Relaxed crystal structures

Cs4NaHf3H2F19 (P21/m), relaxed in r2SCAN:
{"group": "P2_1/m", "cell": {"a": 11.513, "b": 6.859, "c": 13.224, "beta": 110.23}, "sites": [["Cs", "2e", 0.0241, 0.25, 0.4278], ["Cs", "2e", 0.4685, 0.25, 0.0848], ["Cs", "2e", 0.6378, 0.25, 0.4234], ["Cs", "2e", 0.8547, 0.25, 0.0756], ["Na", "2e", 0.2354, 0.25, 0.2491], ["Hf", "2e", 0.2704, 0.25, 0.7521], ["Hf", "2e", 0.5828, 0.25, 0.7442], ["Hf", "2e", 0.9053, 0.25, 0.7543], ["H", "2e", 0.1196, 0.25, 1.001], ["H", "2e", 0.3673, 0.25, 0.4978], ["F", "2e", 0.0063, 0.25, 0.9193], ["F", "2e", 0.095, 0.25, 0.7723], ["F", "2e", 0.1961, 0.25, 0.0647], ["F", "2e", 0.2879, 0.25, 0.4377], ["F", "2e", 0.4812, 0.25, 0.5804], ["F", "2e", 0.5871, 0.25, 0.8967], ["F", "2e", 0.7171, 0.25, 0.6559], ["F", "2e", 0.7794, 0.25, 0.8413], ["F", "2e", 0.9046, 0.25, 0.6026], ["F", "4f", 0.0846, 0.0401, 0.2402], ["F", "4f", 0.181, 0.0517, 0.6391], ["F", "4f", 0.3041, 0.0531, 0.8722], ["F", "4f", 0.3766, 0.0326, 0.2601], ["F", "4f", 0.4163, 0.08, 0.7344]]}

HfF4 (C2/c), relaxed in r2SCAN:
{"group": "C2/c", "cell": {"a": 11.754, "b": 9.912, "c": 7.681, "beta": 126.13}, "sites": [["Hf", "4e", 0, 0.2141, 0.25], ["Hf", "8f", 0.7946, 0.4287, 0.6667], ["F", "4c", 0.25, 0.25, 0], ["F", "4e", 0, 0.6071, 0.25], ["F", "8f", 0.8906, 0.2921, 0.9249], ["F", "8f", 0.8829, 0.0537, 0.0445], ["F", "8f", 0.7879, 0.5294, 0.8937], ["F", "8f", 0.6183, 0.1204, 0.7826], ["F", "8f", 0.6234, 0.3465, 0.6505]]}

HfHF3 (R-3m), relaxed in r2SCAN:
{"group": "R-3m", "cell": {"a": 6.909, "c": 4.034}, "sites": [["Hf", "3a", 0, 0, 0], ["H", "3b", 0, 0, 0.5], ["F", "9d", 0.5, 0, 0.5]]}

NaHf3HF12 (C2/c), relaxed in r2SCAN:
{"group": "C2/c", "cell": {"a": 11.709, "b": 10.159, "c": 7.88, "beta": 128.53}, "sites": [["Hf", "4e", 0, 0.2234, 0.25], ["Hf", "8f", 0.7958, 0.4319, 0.6779], ["F", "4c", 0.25, 0.25, 0], ["F", "4e", 0, 0.6181, 0.25], ["F", "8f", 0.8949, 0.29, 0.9104], ["F", "8f", 0.8931, 0.0467, 0.0493], ["F", "8f", 0.7801, 0.5222, 0.8994], ["F", "8f", 0.5926, 0.1008, 0.7291], ["F", "8f", 0.6151, 0.344, 0.6289], ["H", "4d", 0.25, 0.25, 0.5], ["Na", "4e", 0, 0.8391, 0.25]]}

Hf3HF11 (Ibam), relaxed in r2SCAN:
{"group": "Ibam", "cell": {"a": 7.731, "b": 9.945, "c": 9.504}, "sites": [["Hf", "4a", 0, 0, 0.25], ["Hf", "8j", 0.1346, 0.3191, 0], ["H", "4c", 0, 0, 0], ["F", "4d", 0.5, 0, 0], ["F", "8j", 0.1299, 0.7186, 0], ["F", "16k", 0.1019, 0.1815, 0.1537], ["F", "16k", 0.2366, 0.074, 0.3527]]}

Hf3HF11 (Iba2), relaxed in r2SCAN:
{"group": "Iba2", "cell": {"a": 7.68, "b": 9.717, "c": 9.895}, "sites": [["Hf", "4a", 0, 0, 0.235], ["Hf", "8c", 0.1383, 0.3196, -0.0004], ["H", "4a", 0, 0, 0.0542], ["F", "4b", 0, 0.5, -0.035], ["F", "8c", 0.1277, 0.7175, 0.0126], ["F", "8c", 0.1034, 0.1917, 0.1604], ["F", "8c", 0.1039, 0.1769, 0.8532], ["F", "8c", 0.2119, 0.0751, 0.365], ["F", "8c", 0.2547, 0.0662, 0.6505]]}

Hf3F11 (C2), relaxed in r2SCAN:
{"group": "C2", "cell": {"a": 11.647, "b": 9.778, "c": 7.686, "beta": 125.8}, "sites": [["Hf", "2a", 0, 0.24, 0], ["Hf", "2b", 0, 0.8149, 0.5], ["Hf", "4c", 0.7965, 0.4519, 0.4171], ["Hf", "4c", 0.1902, 0.5968, 0.0721], ["F", "4c", 0.2444, 0.2702, 0.7375], ["F", "2a", 0, 0.6706, 0], ["F", "2b", 0, 0.4108, 0.5], ["F", "4c", 0.886, 0.3111, 0.6817], ["F", "4c", 0.1036, 0.7364, 0.8172], ["F", "4c", 0.8793, 0.0694, 0.7947], ["F", "4c", 0.1274, 0.9758, 0.7142], ["F", "4c", 0.8068, 0.5488, 0.6614], ["F", "4c", 0.1986, 0.4838, 0.8593], ["F", "4c", 0.621, 0.1459, 0.5422], ["F", "4c", 0.6246, 0.3748, 0.4056], ["F", "4c", 0.3634, 0.6933, 0.0712]]}

Hf3F11 (P1), relaxed in r2SCAN:
{"group": "P1", "cell": {"a": 7.557, "b": 7.669, "c": 7.792, "alpha": 117.22, "beta": 116.25, "gamma": 79.46}, "sites": [["Hf", "1a", 0.801, 0.2141, 0.265], ["Hf", "1a", 0.1775, 0.7848, 0.7253], ["Hf", "1a", 0.2712, 0.2048, 0.5831], ["Hf", "1a", 0.6029, 0.7714, 0.3062], ["Hf", "1a", 0.7399, 0.6302, 0.8077], ["Hf", "1a", 0.2033, 0.3638, 0.1363], ["F", "1a", -0.0283, 0.4856, -0.0375], ["F", "1a", 0.4609, -0.0065, 0.4729], ["F", "1a", 0.3615, 0.6041, 0.2145], ["F", "1a", 0.5671, 0.4036, 0.7194], ["F", "1a", 0.3713, 0.8119, 0.0491], ["F", "1a", 0.8025, 0.4014, 0.5629], ["F", "1a", 0.161, 0.5932, 0.3924], ["F", "1a", 0.7718, 0.9523, 0.0122], ["F", "1a", 0.1398, 0.0655, 0.9204], ["F", "1a", 0.9021, 0.8177, 0.5217], ["F", "1a", 0.2542, 0.3141, 0.8652], ["F", "1a", 0.7211, 0.6857, 0.0872], ["F", "1a", 0.6421, 0.7248, 0.572], ["F", "1a", 0.2913, 0.2491, 0.3509], ["F", "1a", 0.4607, 0.7504, 0.7638], ["F", "1a", 0.4819, 0.2473, 0.1729], ["F", "1a", 0.1939, 0.4963, 0.662], ["F", "1a", 0.7157, 0.489, 0.2566], ["F", "1a", 0.2225, 0.9647, 0.6053], ["F", "1a", 0.7087, 0.0294, 0.3439], ["F", "1a", -0.0039, 0.7382, 0.8411], ["F", "1a", 0.9441, 0.2678, 0.1225]]}

Hf3H2F10 (P-1), relaxed in r2SCAN:
{"group": "P-1", "cell": {"a": 7.639, "b": 7.682, "c": 7.644, "alpha": 116.78, "beta": 117.89, "gamma": 80.26}, "sites": [["Hf", "2i", 0.7882, 0.2157, 0.2504], ["Hf", "2i", 0.3623, 0.2209, 0.6656], ["Hf", "2i", 0.777, 0.6352, 0.8341], ["F", "1c", 0, 0.5, 0], ["F", "1f", 0.5, 0, 0.5], ["F", "2i", 0.3907, 0.6075, 0.2462], ["H", "2i", 0.5891, 0.184, 0.9274], ["F", "2i", 0.8214, 0.4044, 0.5779], ["F", "2i", 0.8302, 0.9406, 0.0467], ["H", "2i", 0.0641, 0.1832, 0.4558], ["F", "2i", 0.2535, 0.3116, 0.8891], ["F", "2i", 0.6877, 0.7449, 0.6089], ["F", "2i", 0.4972, 0.7414, 0.7806], ["F", "2i", 0.2629, 0.5026, 0.7221], ["F", "2i", 0.2623, 0.9679, 0.6374], ["F", "2i", 0.0365, 0.727, 0.8596]]}

Na7Hf6F31 (R-3), relaxed in r2SCAN:
{"group": "R-3", "cell": {"a": 13.708, "c": 9.359}, "sites": [["Na", "18f", 0.0785, 0.303, 0.4926], ["Na", "3b", 0, 0, 0.5], ["Hf", "18f", 0.1892, 0.0516, 0.1777], ["F", "18f", 0.3562, 0.1111, 0.0913], ["F", "18f", 0.1833, 0.0552, 0.3957], ["F", "18f", 0.273, 0.3696, 0.4231], ["F", "18f", 0.2118, 0.1605, 0.0017], ["F", "18f", 0.2429, 0.5413, 0.4403], ["F", "3a", 0, 0, 0]]}

Na4Hf3F15 (R-3), relaxed in r2SCAN:
{"group": "R-3", "cell": {"a": 13.864, "c": 9.468}, "sites": [["Na", "18f", 0.0797, 0.3029, 0.4939], ["Na", "3b", 0, 0, 0.5], ["Hf", "18f", 0.197, 0.0521, 0.1868], ["F", "18f", 0.3571, 0.1099, 0.0917], ["F", "18f", 0.1808, 0.0532, 0.4002], ["F", "18f", 0.2667, 0.3652, 0.4218], ["F", "18f", 0.2033, 0.1511, 0.0007], ["F", "18f", 0.248, 0.5492, 0.4526], ["Na", "3a", 0, 0, 0]]}

Hf3HF11 (P1), relaxed in r2SCAN:
{"group": "P1", "cell": {"a": 7.668, "b": 7.685, "c": 7.665, "alpha": 116.81, "beta": 117.19, "gamma": 80.29}, "sites": [["Hf", "1a", 0.7882, 0.2157, 0.2504], ["Hf", "1a", 0.2149, 0.7861, 0.7503], ["Hf", "1a", 0.3639, 0.2231, 0.6665], ["Hf", "1a", 0.6347, 0.7784, 0.3338], ["Hf", "1a", 0.7779, 0.6344, 0.8338], ["Hf", "1a", 0.224, 0.3653, 0.1665], ["H", "1a", 0.5906, 0.1896, 0.9284], ["H", "1a", 0.0638, 0.1814, 0.4555], ["F", "1a", 0.0008, 0.5004, 0.0008], ["F", "1a", 0.5094, 0.004, 0.5098], ["F", "1a", 0.391, 0.6089, 0.2475], ["F", "1a", 0.6077, 0.3942, 0.7506], ["F", "1a", 0.403, 0.8226, 0.0776], ["F", "1a", 0.8221, 0.4027, 0.5773], ["F", "1a", 0.1839, 0.5971, 0.4251], ["F", "1a", 0.828, 0.9404, 0.0427], ["F", "1a", 0.1696, 0.0636, 0.9527], ["F", "1a", 0.9371, 0.828, 0.5447], ["F", "1a", 0.2571, 0.3159, 0.8919], ["F", "1a", 0.7439, 0.6864, 0.1081], ["F", "1a", 0.6826, 0.7383, 0.6042], ["F", "1a", 0.3129, 0.2527, 0.3896], ["F", "1a", 0.4982, 0.7424, 0.7835], ["F", "1a", 0.5026, 0.2624, 0.2194], ["F", "1a", 0.2617, 0.5031, 0.7189], ["F", "1a", 0.7368, 0.498, 0.2786], ["F", "1a", 0.2723, 0.9702, 0.6433], ["F", "1a", 0.7304, 0.0322, 0.3533], ["F", "1a", 0.0327, 0.7256, 0.8538], ["F", "1a", 0.9672, 0.2758, 0.1463]]}
